Relaxed structures: KNa2AsI6

In KNa2AsI6, one As atom in 4 was replaced by Zn, Ge or Sb. All runs used one cell of 40 atoms, in which the atoms and the lattice relaxed.

KNa2AsI6 (R3), relaxed in r2SCAN:
{"group": "R3", "cell": {"a": 7.966, "c": 21.811}, "sites": [["As", "3a", 0, 0, 0.4751], ["I", "9b", 0.0074, 0.3089, 0.5517], ["I", "9b", 0.0308, 0.7295, 0.3968], ["K", "3a", 0, 0, 0.9903], ["Na", "3a", 0, 0, 0.2864], ["Na", "3a", 0, 0, 0.8064]]}

KNa2AsI6 (R3), relaxed in PBEsol:
{"group": "R3", "cell": {"a": 7.914, "c": 21.375}, "sites": [["As", "3a", 0, 0, 0.4755], ["I", "9b", 0.0111, 0.3075, 0.5525], ["I", "9b", 0.032, 0.6319, 0.0622], ["K", "3a", 0, 0, 0.9933], ["Na", "3a", 0, 0, 0.2844], ["Na", "3a", 0, 0, 0.8064]]}

Zn substituting for As in KNa2AsI6 (R3), 1 in 4, spin-polarized, relaxed in r2SCAN:
{"group": "R3", "cell": {"a": 15.906, "c": 21.78}, "sites": [["As", "9b", 0.0012, 0.5007, 0.4744], ["I", "9b", 0.0126, 0.3334, 0.8823], ["I", "9b", 0.0173, 0.8382, 0.8862], ["I", "9b", 0.0285, 0.6819, 0.7308], ["I", "9b", 0.0322, 0.1807, 0.7292], ["I", "9b", 0.1476, 0.0095, 0.4003], ["I", "9b", 0.15, 0.4659, 0.7282], ["I", "9b", 0.152, 0.1464, 0.5535], ["I", "9b", 0.1654, 0.6803, 0.8842], ["K", "3a", 0, 0, 0.9921], ["K", "9b", 0.001, 0.4979, 0.9887], ["Na", "3a", 0, 0, 0.2916], ["Na", "3a", 0, 0, 0.8079], ["Na", "9b", 0.0025, 0.505, 0.2854], ["Na", "9b", 0.1666, 0.3343, 0.1384], ["Zn", "3a", 0, 0, 0.4784]]}

Zn substituting for As in KNa2AsI6 (R3), 1 in 4, spin-polarized, relaxed in PBEsol:
{"group": "R3", "cell": {"a": 15.811, "c": 21.327}, "sites": [["As", "9b", 0.0012, 0.5007, 0.4744], ["I", "9b", 0.0143, 0.3344, 0.8823], ["I", "9b", 0.0201, 0.8398, 0.8871], ["I", "9b", 0.0304, 0.6817, 0.7293], ["I", "9b", 0.035, 0.1804, 0.7274], ["I", "9b", 0.147, 0.011, 0.4006], ["I", "9b", 0.1474, 0.4633, 0.7262], ["I", "9b", 0.152, 0.1439, 0.5548], ["I", "9b", 0.1644, 0.6817, 0.8851], ["K", "3a", 0, 0, 0.9955], ["K", "9b", 0.001, 0.4973, 0.9918], ["Na", "3a", 0, 0, 0.2902], ["Na", "3a", 0, 0, 0.8081], ["Na", "9b", 0.0025, 0.5055, 0.2827], ["Na", "9b", 0.1666, 0.3336, 0.1386], ["Zn", "3a", 0, 0, 0.4801]]}

Ge substituting for As in KNa2AsI6 (R3), 1 in 4, spin-polarized, relaxed in r2SCAN:
{"group": "R3", "cell": {"a": 15.93, "c": 21.805}, "sites": [["As", "9b", 0.0007, 0.4998, 0.4751], ["Ge", "3a", 0, 0, 0.4751], ["I", "9b", 0.0152, 0.3369, 0.8847], ["I", "9b", 0.0168, 0.8376, 0.8858], ["I", "9b", 0.0306, 0.1819, 0.7304], ["I", "9b", 0.0311, 0.6836, 0.7302], ["I", "9b", 0.1504, 0.4676, 0.7296], ["I", "9b", 0.1514, 0.0163, 0.3964], ["I", "9b", 0.1542, 0.1504, 0.5519], ["I", "9b", 0.1633, 0.6792, 0.8847], ["K", "3a", 0, 0, 0.9914], ["K", "9b", 0.0008, 0.4999, 0.9903], ["Na", "3a", 0, 0, 0.2868], ["Na", "3a", 0, 0, 0.8073], ["Na", "9b", 0.0003, 0.5003, 0.2864], ["Na", "9b", 0.0003, 0.5006, 0.8059]]}

Ge substituting for As in KNa2AsI6 (R3), 1 in 4, spin-polarized, relaxed in PBEsol:
{"group": "R3", "cell": {"a": 15.829, "c": 21.372}, "sites": [["As", "9b", 0.0009, 0.4998, 0.4755], ["Ge", "3a", 0, 0, 0.4755], ["I", "9b", 0.0173, 0.3385, 0.8853], ["I", "9b", 0.0196, 0.8396, 0.8869], ["I", "9b", 0.0324, 0.1816, 0.7293], ["I", "9b", 0.0329, 0.6837, 0.7291], ["I", "9b", 0.1483, 0.4653, 0.7282], ["I", "9b", 0.1516, 0.0189, 0.3949], ["I", "9b", 0.1539, 0.148, 0.5528], ["I", "9b", 0.1618, 0.6801, 0.8854], ["K", "3a", 0, 0, 0.9947], ["K", "9b", 0.0012, 0.4999, 0.9932], ["Na", "3a", 0, 0, 0.2847], ["Na", "3a", 0, 0, 0.8075], ["Na", "9b", 0.0004, 0.5008, 0.8059], ["Na", "9b", 0.0005, 0.5008, 0.2844]]}

Sb substituting for As in KNa2AsI6 (R3), 1 in 4, relaxed in r2SCAN:
{"group": "R3", "cell": {"a": 15.988, "c": 21.915}, "sites": [["As", "9b", 0.0005, 0.4995, 0.4753], ["I", "9b", 0.0148, 0.3371, 0.8843], ["I", "9b", 0.0177, 0.8388, 0.885], ["I", "9b", 0.0305, 0.1835, 0.7304], ["I", "9b", 0.0318, 0.6843, 0.731], ["I", "9b", 0.1527, 0.4693, 0.7305], ["I", "9b", 0.1592, 0.0246, 0.3918], ["I", "9b", 0.1628, 0.159, 0.5541], ["I", "9b", 0.1637, 0.6802, 0.8847], ["K", "3a", 0, 0, 0.9899], ["K", "9b", 0.0031, 0.5013, 0.9914], ["Na", "3a", 0, 0, 0.2844], ["Na", "3a", 0, 0, 0.8056], ["Na", "9b", 0.0036, 0.5026, 0.8066], ["Na", "9b", 0.1678, 0.337, 0.6211], ["Sb", "3a", 0, 0, 0.4764]]}

Sb substituting for As in KNa2AsI6 (R3), 1 in 4, relaxed in PBEsol:
{"group": "R3", "cell": {"a": 15.876, "c": 21.502}, "sites": [["As", "9b", 0.0005, 0.4996, 0.4757], ["I", "9b", 0.0174, 0.3386, 0.8852], ["I", "9b", 0.0195, 0.8402, 0.8855], ["I", "9b", 0.0323, 0.1836, 0.7292], ["I", "9b", 0.0334, 0.684, 0.7298], ["I", "9b", 0.1512, 0.4678, 0.7297], ["I", "9b", 0.1597, 0.0281, 0.3898], ["I", "9b", 0.1616, 0.6809, 0.8856], ["I", "9b", 0.1629, 0.1568, 0.555], ["K", "3a", 0, 0, 0.9923], ["K", "9b", 0.0036, 0.5014, 0.9946], ["Na", "3a", 0, 0, 0.282], ["Na", "3a", 0, 0, 0.8052], ["Na", "9b", 0.0036, 0.5024, 0.8068], ["Na", "9b", 0.1679, 0.3368, 0.6196], ["Sb", "3a", 0, 0, 0.4763]]}
